Relaxed structures from a DFT study of an O vacancy in a stack of amorphous SiO2 between Mo(110) electrodes with 1.8 more O per nm²

They can include metastable forms and reference structures, such as a clean host or a free molecule. Learned potentials proposed many of the starting structures, and made any amorphous part.

A periodic cell (Mo80O87Si42), relaxed in r2SCAN:
209
Lattice="10.3305 0 0 -0.961 10.8722 0 0.6395 -0.0669 28.3016" pbc="T T T"
Mo 2.909 1.682 0.032
Mo 2.062 9.762 0.016
Mo -0.503 10.68 0.033
Mo 7.651 5.715 0.109
Mo 7.328 8.418 0.069
Mo 6.708 1.995 2.126
Mo 1.408 3.391 2.143
Mo 3.816 5.408 2.116
Mo 6.189 7.444 2.144
Mo 0.941 8.825 2.139
Mo 8.629 9.473 2.118
Mo 5.979 10.188 2.136
Mo 3.378 10.81 2.122
Mo 1.648 0.676 2.216
Mo 9.331 1.322 2.18
Mo 4.092 2.68 2.177
Mo 9.115 4.023 2.177
Mo 6.478 4.705 2.172
Mo 1.177 6.083 2.155
Mo 8.891 6.737 2.154
Mo 3.589 8.112 2.171
Mo 8.151 0.312 4.373
Mo 5.514 0.979 4.383
Mo 2.854 1.656 4.387
Mo 0.204 2.365 4.416
Mo 7.918 3.016 4.406
Mo 5.266 3.691 4.4
Mo 2.619 4.377 4.388
Mo -0.018 5.07 4.42
Mo 7.668 5.731 4.392
Mo 5.016 6.411 4.387
Mo 2.382 7.1 4.374
Mo -0.26 7.779 4.379
Mo 7.433 8.461 4.372
Mo 4.793 9.132 4.364
Mo 2.139 9.821 4.392
Mo -0.506 10.512 4.396
Mo 1.643 0.676 6.645
Mo 4.048 2.693 6.642
Mo 1.42 3.367 6.637
Mo 6.468 4.699 6.61
Mo 3.798 5.415 6.613
Mo 8.858 6.797 6.629
Mo 6.238 7.455 6.561
Mo 3.588 8.102 6.627
Mo 0.959 8.81 6.586
Mo 8.637 9.501 6.639
Mo 6.004 10.139 6.605
Mo 3.378 10.846 6.556
Mo 9.351 1.336 6.681
Mo 6.703 2.008 6.651
Mo 9.095 4.06 6.663
Mo 1.18 6.08 6.664
Mo 5.526 0.93 8.694
Mo 2.926 1.568 8.738
Mo 7.654 5.872 8.74
Mo 5.104 6.4 8.686
Mo 4.791 9.198 8.712
Mo 2.128 9.815 8.702
Mo 8.207 0.401 8.805
Mo -0.065 5.036 8.774
Mo -0.291 7.838 8.787
Mo 0.138 2.489 8.896
Mo 7.8 3.019 8.866
Mo 5.193 3.855 8.904
Mo 2.561 4.285 8.904
Mo 2.451 7.201 8.881
Mo 7.324 8.514 8.921
Mo -0.443 10.349 8.876
O 1.823 2.668 9.995
O 9.805 0.7 10.343
O 9.306 6.232 10.27
O 4.061 6.909 10.453
O 6.462 3.233 10.555
O 7.046 8.473 10.85
Si 1.171 8.872 10.796
Si 4.224 5.303 10.871
O 2.66 4.974 11.333
O 0.662 7.614 11.734
Si 9.776 6.542 11.831
Si 9.772 0.646 11.992
Si 6.517 3.963 12.014
O 1.679 9.87 11.984
O 5.26 4.987 12.132
O 8.087 4.492 12.265
O 0.223 5.217 12.426
Si 7.595 8.621 12.351
O 8.887 1.883 12.527
O 8.348 10.059 12.48
O 0.886 0.89 12.613
O 8.585 7.332 12.633
Si 1.765 4.745 12.664
O 1.93 3.201 13.094
O 4.013 9.939 13.066
O 6.702 2.948 13.307
Si 8.346 3.193 13.301
O 6.393 8.705 13.442
Si 2.428 10.144 13.368
Si 1.729 1.714 13.695
O 2.396 5.627 13.85
O 3.06 0.801 13.878
Si 5.131 9.435 14.132
O 9.211 3.514 14.631
O 2.004 9.094 14.551
O 5.51 10.791 14.941
O 0.948 1.938 15.112
O 4.428 8.368 15.131
Si 2.407 5.358 15.444
O 5.447 2.432 15.522
Si 0.09 3.192 15.717
Si 2.905 8.354 15.697
O 3.771 4.552 15.795
O 1.081 4.486 15.866
Si 6.31 1.124 15.98
O 2.4 6.854 16.071
O 7.817 1.551 16.348
Si 4.972 3.689 16.433
O 6.296 4.586 16.808
O 2.837 9.24 17.047
O 9.815 2.785 17.186
O 5.619 0.667 17.373
O 5.158 6.859 17.483
Si 8.758 1.611 17.653
O 4.411 3.056 17.817
O 9.517 0.21 17.872
Si 6.378 5.794 17.889
O 0.446 9.782 17.9
O 7.912 6.324 18.093
Si 2.002 10.06 18.143
O 3.194 0.792 18.176
Si 4.612 1.54 18.318
Si 9.466 10.119 18.774
O 7.869 1.788 19.024
Si 4.439 6.616 18.96
O 8.74 8.688 18.991
O 2.869 6.194 19.087
O 0.173 6.667 19.132
Si 8.913 7.086 19.164
O 5.589 5.469 19.324
O 2.463 9.586 19.598
O 5.309 1.567 19.781
O 4.702 7.952 19.784
Si 1.527 6.387 20.032
Si 6.833 1.095 20.095
O 5.851 10.339 20.1
O 0.504 0.004 20.163
O 8.353 6.722 20.624
Si 5.226 9.036 20.837
O 1.265 5.083 20.952
O 1.861 7.579 21.078
Si 2.374 9.115 21.127
O 7.243 1.551 21.585
O 6.431 8.365 21.678
O 3.882 9.335 21.731
Si -0.15 10.717 21.762
Si 7.445 7.108 21.879
O 1.266 9.95 21.942
O 6.618 5.805 22.282
O 8.869 9.897 22.274
Si 1.229 4.518 22.466
O 0.973 1.188 22.651
O 2.474 3.463 22.697
O 10.231 3.583 22.667
O 8.393 7.499 23.131
Si 7.462 1.541 23.169
O 4.883 4.258 23.205
O 8.996 1.322 23.601
Si 10.37 2.2 23.551
Si 5.803 5.505 23.622
O 1.349 5.661 23.596
Si 8.553 9.029 23.597
O 7.129 3.002 23.732
Si 3.598 3.551 23.843
O 6.561 0.453 23.961
O 4.917 6.764 24.07
O 9.909 9.193 24.477
O 7.245 9.397 24.494
O 4.005 2.191 24.637
O 6.795 5.202 24.894
O 4.532 9.149 24.905
O 3.09 4.5 25.045
Si 5.856 10.097 24.985
Si 7.187 3.666 25.186
Si 1.907 5.619 25.194
O 2.57 7.181 25.178
Si 4.143 7.6 25.204
O 0.453 4.886 25.793
Si 10.345 3.224 25.913
O 8.605 3.395 25.935
O 6.01 3.004 26.114
Si 9.907 9.242 26.065
Si 4.46 2.256 26.232
O 6.011 10.533 26.567
O 9.131 10.556 26.638
O 4.712 7.337 26.739
O 9.244 7.884 26.686
O 1.034 9.339 26.833
O 2.335 5.586 27.041
Mo 0.629 5 28.141
Mo 8.759 0.234 28.211
Mo 6.099 0.805 28.237
Mo 5.387 9.017 28.176
Mo 0.826 2.331 28.257
Mo 8.598 2.93 28.279
Mo 5.883 3.659 28.293
Mo 3.324 4.2 28.258
Mo 5.708 6.266 28.294
Mo 3.019 7.109 28.285
Mo 0.316 7.589 28.29

A periodic cell (Mo80O87Si42), relaxed in r2SCAN:
209
Lattice="10.3305 0 0 -0.961 10.8722 0 0.6395 -0.0669 28.3016" pbc="T T T"
Mo 2.918 1.68 0.043
Mo 5.251 3.726 0
Mo 5.079 6.331 0.003
Mo 2.071 9.758 0.02
Mo -0.501 10.684 0.041
Mo 7.658 5.713 0.117
Mo 7.338 8.417 0.079
Mo 6.718 1.994 2.133
Mo 3.824 5.408 2.126
Mo 0.949 8.825 2.147
Mo 8.635 9.475 2.127
Mo 5.986 10.187 2.144
Mo 3.385 10.811 2.132
Mo 1.656 0.676 2.226
Mo 9.339 1.322 2.191
Mo 4.101 2.679 2.188
Mo 1.416 3.392 2.153
Mo 9.123 4.023 2.186
Mo 6.488 4.704 2.183
Mo 1.186 6.083 2.165
Mo 8.9 6.737 2.164
Mo 6.197 7.444 2.154
Mo 3.596 8.112 2.181
Mo 8.159 0.313 4.382
Mo 5.523 0.978 4.393
Mo 2.862 1.656 4.396
Mo 0.212 2.366 4.425
Mo 7.925 3.015 4.416
Mo 5.275 3.69 4.409
Mo 2.627 4.376 4.398
Mo -0.01 5.07 4.43
Mo 7.676 5.731 4.402
Mo 5.024 6.411 4.396
Mo 2.39 7.101 4.383
Mo -0.253 7.779 4.388
Mo 7.44 8.461 4.381
Mo 4.801 9.133 4.373
Mo 2.147 9.821 4.401
Mo -0.498 10.512 4.405
Mo 1.429 3.367 6.646
Mo 6.476 4.699 6.62
Mo 3.807 5.414 6.622
Mo 8.865 6.797 6.639
Mo 6.247 7.455 6.571
Mo 3.596 8.101 6.637
Mo 0.965 8.809 6.595
Mo 8.645 9.502 6.646
Mo 6.011 10.139 6.614
Mo 3.387 10.847 6.563
Mo 1.651 0.676 6.654
Mo 9.359 1.336 6.691
Mo 6.711 2.009 6.662
Mo 4.057 2.693 6.651
Mo 9.103 4.06 6.673
Mo 1.188 6.08 6.673
Mo 5.532 0.929 8.702
Mo 2.934 1.566 8.747
Mo 7.66 5.87 8.749
Mo 5.113 6.399 8.694
Mo 4.798 9.199 8.723
Mo 2.136 9.811 8.711
Mo 8.216 0.398 8.813
Mo -0.058 5.037 8.783
Mo -0.286 7.841 8.792
Mo 0.143 2.489 8.906
Mo 7.805 3.02 8.878
Mo 5.2 3.854 8.915
Mo 2.564 4.284 8.913
Mo 2.459 7.199 8.887
Mo 7.332 8.514 8.932
Mo -0.438 10.352 8.885
O 1.83 2.666 10.004
O 9.311 6.232 10.279
O 9.814 0.709 10.352
O 4.063 6.911 10.457
O 6.471 3.239 10.567
Si 1.178 8.893 10.805
Si 4.228 5.306 10.88
O 7.044 8.472 10.859
O 2.667 4.979 11.349
O 0.668 7.623 11.727
Si 9.784 6.552 11.837
Si 9.776 0.654 12.002
Si 6.524 3.971 12.025
O 1.68 9.881 12.002
O 5.267 4.995 12.141
O 8.094 4.501 12.277
O 0.23 5.231 12.44
Si 7.597 8.628 12.359
O 8.892 1.893 12.536
O 8.347 10.067 12.483
O 0.887 0.893 12.632
O 8.594 7.344 12.641
Si 1.77 4.753 12.678
O 1.927 3.206 13.105
O 4.017 9.948 13.081
O 6.707 2.957 13.321
Si 8.352 3.202 13.313
Si 2.432 10.152 13.383
O 6.397 8.712 13.453
Si 1.731 1.721 13.71
O 3.064 0.809 13.894
O 2.403 5.631 13.866
Si 5.135 9.438 14.144
O 9.217 3.521 14.642
O 2.007 9.097 14.56
O 5.513 10.789 14.962
O 0.954 1.945 15.128
O 4.431 8.366 15.137
O 5.441 2.431 15.536
Si 2.411 5.364 15.461
Si 0.094 3.199 15.73
Si 2.909 8.359 15.705
O 3.774 4.557 15.815
O 1.085 4.493 15.883
Si 6.311 1.127 15.995
O 2.404 6.86 16.087
O 7.817 1.565 16.359
Si 4.972 3.688 16.45
O 6.3 4.58 16.824
O 2.846 9.255 17.048
O 9.819 2.79 17.198
O 5.626 0.673 17.393
O 5.168 6.855 17.494
Si 8.76 1.618 17.663
O 4.412 3.055 17.835
O 9.508 0.211 17.877
Si 6.386 5.79 17.903
O 0.446 9.805 17.881
O 7.923 6.314 18.105
Si 2.003 10.059 18.15
O 3.206 0.788 18.218
Si 4.622 1.543 18.342
Si 9.469 10.121 18.768
O 7.877 1.798 19.036
Si 4.448 6.617 18.971
O 8.751 8.685 18.977
O 2.878 6.195 19.102
O 0.185 6.671 19.151
Si 8.923 7.086 19.172
O 5.598 5.471 19.338
O 2.435 9.539 19.596
O 5.323 1.575 19.802
O 4.713 7.957 19.788
Si 6.848 1.099 20.11
Si 1.538 6.384 20.05
O 5.861 10.342 20.108
O 0.505 -0.004 20.163
O 8.357 6.737 20.633
Si 5.231 9.041 20.844
O 1.273 5.073 20.961
O 1.877 7.561 21.113
Si 2.373 9.104 21.137
O 7.267 1.546 21.599
O 6.429 8.369 21.693
O 3.882 9.346 21.728
Si -0.15 10.714 21.763
Si 7.447 7.114 21.889
O 1.265 9.944 21.946
O 6.625 5.806 22.288
O 8.871 9.897 22.283
Si 1.237 4.514 22.477
O 0.975 1.189 22.646
O 2.481 3.457 22.71
O 10.237 3.582 22.681
O 8.395 7.5 23.142
Si 7.476 1.537 23.184
O 4.891 4.256 23.21
O 9.008 1.32 23.624
Si 10.382 2.197 23.561
Si 5.811 5.503 23.628
O 1.36 5.658 23.606
Si 8.562 9.029 23.608
O 7.138 3 23.742
Si 3.608 3.549 23.852
O 6.572 0.45 23.972
O 4.926 6.763 24.078
O 9.921 9.191 24.484
O 7.258 9.398 24.51
O 4.017 2.19 24.647
O 6.801 5.199 24.901
O 4.545 9.147 24.92
Si 5.869 10.096 24.999
O 3.102 4.499 25.054
Si 7.197 3.664 25.195
Si 1.919 5.617 25.204
O 2.581 7.18 25.188
Si 4.155 7.598 25.215
O 0.464 4.885 25.802
Si 10.356 3.224 25.923
O 8.616 3.396 25.942
O 6.022 3.001 26.125
Si 9.917 9.245 26.072
Si 4.469 2.256 26.243
O 6.024 10.536 26.58
O 9.143 10.562 26.639
O 4.723 7.33 26.749
O 9.251 7.889 26.695
O 1.042 9.342 26.843
O 2.347 5.584 27.051
Mo 8.768 0.227 28.214
Mo 6.105 0.805 28.247
Mo 0.638 5.005 28.152
Mo 5.385 9.021 28.19
Mo 0.834 2.329 28.269
Mo 8.607 2.932 28.288
Mo 3.333 4.198 28.268
Mo 3.027 7.109 28.292
Mo 0.322 7.586 28.299

A periodic cell (Mo80O87Si42), relaxed in r2SCAN:
209
Lattice="10.3305 0 0 -0.961 10.8722 0 0.6395 -0.0669 28.3016" pbc="T T T"
Mo 5.289 3.702 0.024
Mo 2.437 7.063 0.005
Mo 2.073 9.79 0.029
Mo 2.912 1.619 0.093
Mo 7.681 5.706 0.121
Mo 7.392 8.389 0.074
Mo -0.496 10.611 0.09
Mo 6.728 1.966 2.137
Mo 3.84 5.378 2.132
Mo 8.925 6.709 2.147
Mo 0.968 8.787 2.143
Mo 8.637 9.454 2.138
Mo 1.657 0.641 2.246
Mo 9.356 1.308 2.208
Mo 4.101 2.664 2.189
Mo 1.423 3.374 2.154
Mo 9.146 3.986 2.181
Mo 6.502 4.689 2.176
Mo 1.186 6.057 2.153
Mo 6.213 7.418 2.158
Mo 3.619 8.087 2.177
Mo 6 10.163 2.15
Mo 3.393 10.792 2.157
Mo 8.168 0.287 4.388
Mo 5.533 0.958 4.393
Mo 2.872 1.638 4.407
Mo 0.219 2.342 4.427
Mo 7.932 3.001 4.417
Mo 5.286 3.673 4.41
Mo 2.633 4.354 4.395
Mo 0.001 5.048 4.425
Mo 7.687 5.711 4.401
Mo 5.036 6.389 4.394
Mo 2.399 7.072 4.385
Mo -0.244 7.753 4.388
Mo 7.453 8.435 4.386
Mo 4.808 9.11 4.376
Mo 2.157 9.795 4.412
Mo -0.485 10.486 4.413
Mo 1.437 3.347 6.646
Mo 6.484 4.677 6.623
Mo 3.815 5.394 6.623
Mo 8.877 6.772 6.636
Mo 6.255 7.435 6.57
Mo 3.607 8.08 6.641
Mo 0.976 8.784 6.597
Mo 6.022 10.118 6.619
Mo 3.398 10.824 6.569
Mo 1.662 0.653 6.658
Mo 9.368 1.317 6.693
Mo 6.719 1.99 6.663
Mo 4.065 2.671 6.653
Mo 9.112 4.041 6.671
Mo 1.195 6.061 6.671
Mo 8.651 9.48 6.653
Mo 5.545 0.902 8.708
Mo 2.943 1.546 8.749
Mo 7.668 5.854 8.748
Mo 5.117 6.373 8.697
Mo 4.804 9.177 8.727
Mo 2.143 9.793 8.716
Mo 8.224 0.391 8.815
Mo -0.053 5.013 8.785
Mo -0.274 7.819 8.797
Mo 0.152 2.472 8.905
Mo 7.813 2.998 8.882
Mo 5.206 3.835 8.914
Mo 2.571 4.267 8.906
Mo 2.464 7.18 8.892
Mo 7.344 8.485 8.923
Mo -0.425 10.327 8.888
O 1.84 2.646 10.002
O 9.316 6.214 10.277
O 9.824 0.684 10.35
O 4.072 6.89 10.459
O 6.472 3.215 10.563
Si 1.179 8.87 10.81
Si 4.229 5.284 10.88
O 7.052 8.482 10.854
O 2.665 4.965 11.345
O 0.669 7.602 11.736
Si 9.781 6.534 11.838
Si 9.79 0.64 12
Si 6.524 3.949 12.021
O 1.667 9.863 12.01
O 5.264 4.967 12.142
O 8.092 4.487 12.268
O 0.226 5.21 12.438
Si 7.603 8.623 12.354
O 8.903 1.882 12.524
O 8.367 10.055 12.494
O 0.899 0.896 12.626
O 8.589 7.329 12.635
Si 1.771 4.746 12.676
O 1.943 3.206 13.117
O 4.012 9.929 13.067
O 6.718 2.933 13.311
Si 8.361 3.189 13.302
O 6.399 8.711 13.445
Si 2.431 10.143 13.383
Si 1.741 1.717 13.711
O 3.072 0.803 13.892
O 2.398 5.64 13.855
Si 5.138 9.444 14.133
O 9.225 3.514 14.63
O 2.014 9.1 14.574
O 5.514 10.816 14.918
O 0.958 1.938 15.127
O 4.444 8.386 15.149
Si 2.415 5.369 15.449
O 5.47 2.47 15.525
Si 0.1 3.197 15.723
Si 2.921 8.36 15.715
O 3.784 4.572 15.794
O 1.093 4.491 15.872
Si 6.318 1.145 15.964
O 2.412 6.86 16.083
O 7.827 1.558 16.342
Si 4.984 3.717 16.442
O 6.296 4.622 16.842
O 2.849 9.234 17.071
O 9.817 2.798 17.19
O 5.616 0.678 17.348
O 5.124 6.875 17.521
Si 8.763 1.62 17.65
O 4.417 3.074 17.817
O 9.529 0.221 17.86
Si 6.36 5.827 17.927
O 0.456 9.765 17.924
O 3.18 0.816 18.118
O 7.893 6.369 18.127
Si 2.011 10.081 18.144
Si 4.605 1.548 18.291
Si 9.474 10.143 18.778
O 7.867 1.796 19.018
Si 4.423 6.647 19.009
O 8.732 8.725 19.037
O 2.853 6.231 19.173
O 0.164 6.71 19.167
Si 8.9 7.121 19.2
O 5.581 5.506 19.37
O 2.51 9.68 19.61
O 5.293 1.551 19.756
O 4.699 7.997 19.809
O 0.526 0.069 20.137
Si 6.824 1.12 20.093
Si 1.505 6.476 20.096
O 5.888 10.365 20.144
O 8.349 6.732 20.657
Si 5.244 9.064 20.868
O 1.22 5.233 21.093
O 1.828 7.708 21.097
Si 2.398 9.223 21.143
O 7.186 1.639 21.575
Si 0.845 -0.039 21.735
O 6.432 8.362 21.704
O 3.905 9.391 21.761
Si 7.47 7.13 21.929
O 1.316 10.105 21.943
O 8.93 9.991 22.274
O 6.711 5.802 22.403
O 0.979 1.35 22.559
Si 1.105 4.736 22.624
O 10.163 3.726 22.761
O 2.382 3.776 22.996
Si 7.45 1.639 23.15
O 8.441 7.588 23.139
O 8.995 1.412 23.527
Si 10.37 2.283 23.532
O 4.807 4.513 23.497
Si 8.62 9.12 23.593
O 7.099 3.092 23.734
O 1.09 5.92 23.731
Si 5.924 5.624 23.785
O 6.594 0.555 23.993
Si 3.497 3.873 24.149
O 5.237 7.009 24.189
O 9.981 9.268 24.472
O 7.328 9.523 24.494
O 3.859 2.455 24.831
O 2.713 7.365 24.937
O 6.904 5.222 25.039
O 4.625 9.315 25.032
Si 5.964 10.23 25.031
Si 7.22 3.65 25.235
Si 4.241 7.751 25.207
Si 1.758 5.964 25.254
O 2.976 4.838 25.362
Si 10.371 3.122 25.906
O 8.624 3.26 25.949
O 0.457 4.755 25.869
O 6.048 2.972 26.15
Si 9.94 9.277 26.063
Si 4.458 2.352 26.364
O 9.242 7.918 26.632
O 9.196 10.602 26.646
O 6.182 10.67 26.607
O 4.669 7.385 26.775
O 1.549 6.521 26.88
O 1.062 9.313 26.862
Mo 0.651 4.934 28.065
Mo 8.76 0.198 28.187
Mo 0.349 7.592 28.232
Mo 5.365 8.991 28.225
Mo 6.11 0.777 28.26
Mo 0.851 2.295 28.265
Mo 8.621 2.896 28.291
Mo 3.31 4.179 28.252
Mo 5.699 6.251 28.285

A periodic cell (Mo80O87Si42), relaxed in r2SCAN:
209
Lattice="10.3305 0 0 -0.961 10.8722 0 0.6395 -0.0669 28.3016" pbc="T T T"
Mo 5.304 3.698 0.028
Mo 2.498 7.098 0.006
Mo 2.898 1.626 0.085
Mo 7.69 5.758 0.104
Mo 2.08 9.77 0.054
Mo -0.49 10.588 0.053
Mo 3.853 5.383 2.132
Mo 8.935 6.711 2.136
Mo 6.232 7.437 2.125
Mo 8.66 9.434 2.127
Mo 6.021 10.166 2.12
Mo 1.656 0.635 2.24
Mo 9.36 1.306 2.201
Mo 6.716 1.993 2.169
Mo 4.101 2.67 2.19
Mo 1.428 3.363 2.162
Mo 9.15 3.985 2.167
Mo 6.509 4.703 2.172
Mo 1.202 6.048 2.166
Mo 3.639 8.087 2.196
Mo 0.984 8.787 2.161
Mo 3.403 10.792 2.152
Mo 8.174 0.287 4.385
Mo 5.541 0.961 4.393
Mo 2.88 1.637 4.406
Mo 0.225 2.341 4.426
Mo 7.94 3.004 4.415
Mo 5.288 3.683 4.415
Mo 2.642 4.354 4.397
Mo 0.007 5.05 4.423
Mo 7.693 5.715 4.394
Mo 5.049 6.391 4.397
Mo 2.413 7.072 4.386
Mo -0.235 7.754 4.388
Mo 7.457 8.439 4.373
Mo 4.813 9.111 4.376
Mo 2.163 9.797 4.42
Mo -0.477 10.49 4.42
Mo 1.442 3.35 6.647
Mo 6.492 4.677 6.625
Mo 3.822 5.397 6.626
Mo 8.882 6.776 6.632
Mo 6.261 7.437 6.568
Mo 3.616 8.083 6.641
Mo 0.985 8.784 6.599
Mo 6.03 10.119 6.62
Mo 3.402 10.824 6.57
Mo 1.664 0.654 6.662
Mo 9.371 1.321 6.693
Mo 6.723 1.993 6.661
Mo 4.069 2.671 6.656
Mo 9.118 4.043 6.672
Mo 1.202 6.062 6.671
Mo 8.657 9.481 6.651
Mo 5.55 0.903 8.709
Mo 7.675 5.861 8.745
Mo 5.118 6.372 8.697
Mo 4.808 9.179 8.726
Mo 2.149 9.793 8.717
Mo 8.228 0.399 8.813
Mo 2.951 1.546 8.752
Mo -0.048 5.018 8.785
Mo -0.27 7.82 8.796
Mo 0.16 2.474 8.905
Mo 7.82 2.991 8.887
Mo 5.211 3.84 8.919
Mo 2.574 4.269 8.911
Mo 2.464 7.179 8.896
Mo 7.348 8.483 8.926
Mo -0.424 10.331 8.882
O 1.847 2.646 10.004
O 9.319 6.219 10.278
O 9.83 0.688 10.351
O 4.073 6.896 10.46
O 6.482 3.231 10.566
Si 1.18 8.865 10.812
Si 4.231 5.29 10.884
O 7.045 8.485 10.855
O 2.667 4.967 11.349
O 0.666 7.607 11.748
Si 9.779 6.537 11.841
Si 9.788 0.643 12.001
Si 6.528 3.958 12.027
O 1.675 9.866 12.003
O 5.266 4.975 12.147
O 8.094 4.497 12.281
O 0.225 5.212 12.439
Si 7.596 8.626 12.356
O 8.908 1.891 12.522
O 8.354 10.061 12.492
O 0.895 0.887 12.637
O 8.584 7.333 12.634
Si 1.769 4.746 12.677
O 1.934 3.203 13.115
O 4.014 9.935 13.075
O 6.72 2.937 13.315
Si 8.363 3.193 13.307
Si 2.43 10.145 13.382
O 6.396 8.711 13.451
Si 1.737 1.715 13.715
O 3.07 0.804 13.894
O 2.393 5.636 13.861
Si 5.136 9.446 14.141
O 9.224 3.511 14.64
O 2.009 9.1 14.57
O 5.515 10.813 14.933
O 0.959 1.938 15.135
O 4.437 8.389 15.156
O 5.454 2.463 15.527
Si 2.409 5.368 15.454
Si 0.098 3.194 15.732
Si 2.911 8.362 15.715
O 3.78 4.574 15.801
O 1.089 4.489 15.883
Si 6.308 1.145 15.974
O 2.404 6.862 16.085
O 7.811 1.572 16.359
Si 4.974 3.711 16.447
O 6.293 4.603 16.855
O 2.831 9.237 17.071
O 9.815 2.792 17.2
O 5.603 0.678 17.357
O 5.123 6.856 17.515
Si 8.748 1.627 17.665
O 4.399 3.069 17.821
O 9.495 0.217 17.878
Si 6.358 5.814 17.934
O 0.43 9.782 17.899
O 3.169 0.81 18.138
O 7.892 6.351 18.136
Si 1.985 10.077 18.143
Si 4.592 1.546 18.3
Si 9.455 10.135 18.776
O 7.856 1.81 19.037
Si 4.415 6.641 19
O 8.728 8.71 19.029
O 2.849 6.211 19.168
O 0.165 6.698 19.171
Si 8.901 7.108 19.203
O 5.577 5.51 19.38
O 2.449 9.651 19.612
O 5.28 1.558 19.766
O 4.671 8.007 19.779
O 0.514 0.044 20.144
Si 6.81 1.124 20.104
Si 1.505 6.45 20.099
O 5.872 10.368 20.132
O 8.359 6.731 20.666
Si 5.223 9.064 20.846
O 1.218 5.198 21.085
O 1.838 7.668 21.112
Si 2.374 9.196 21.147
O 7.162 1.617 21.597
O 6.412 8.354 21.671
O 3.887 9.39 21.744
Si -0.14 10.801 21.743
Si 7.444 7.122 21.916
O 1.282 10.056 21.959
O 8.894 9.974 22.278
O 6.676 5.795 22.372
O 0.958 1.313 22.574
Si 1.101 4.693 22.614
O 10.152 3.689 22.741
O 2.374 3.727 22.984
Si 7.428 1.643 23.172
O 8.382 7.585 23.152
O 8.971 1.382 23.546
Si 10.348 2.257 23.533
O 4.806 4.467 23.465
Si 8.53 9.123 23.594
O 7.128 3.117 23.728
O 1.084 5.867 23.731
Si 5.888 5.614 23.754
O 6.54 0.605 24.045
Si 3.499 3.831 24.129
O 5.161 6.984 24.139
O 9.854 9.282 24.527
O 7.22 9.52 24.461
O 3.864 2.424 24.829
O 2.656 7.344 24.942
O 6.88 5.251 25.013
O 4.533 9.305 24.962
Si 5.866 10.222 25.025
Si 7.219 3.686 25.228
Si 4.19 7.736 25.176
O 2.993 4.811 25.333
Si 1.755 5.911 25.259
Si 10.364 3.099 25.904
O 0.471 4.732 25.878
O 8.62 3.298 25.954
O 6.039 3.016 26.133
Si 9.899 9.027 26.088
Si 4.472 2.352 26.363
O 9.375 7.574 26.6
O 6.074 10.578 26.623
O 4.674 7.392 26.734
O 1.016 9.281 26.817
O 1.633 6.433 26.92
O 8.893 10.034 26.919
Mo 0.687 4.869 28.08
Mo 0.851 2.243 28.239
Mo 5.38 9.002 28.19
Mo 8.71 0.287 28.271
Mo 6.087 0.796 28.262
Mo 8.609 2.884 28.285
Mo 3.308 4.182 28.269
Mo 5.731 6.276 28.271
Mo 0.462 7.536 28.258
Mo 8.115 8.321 28.278
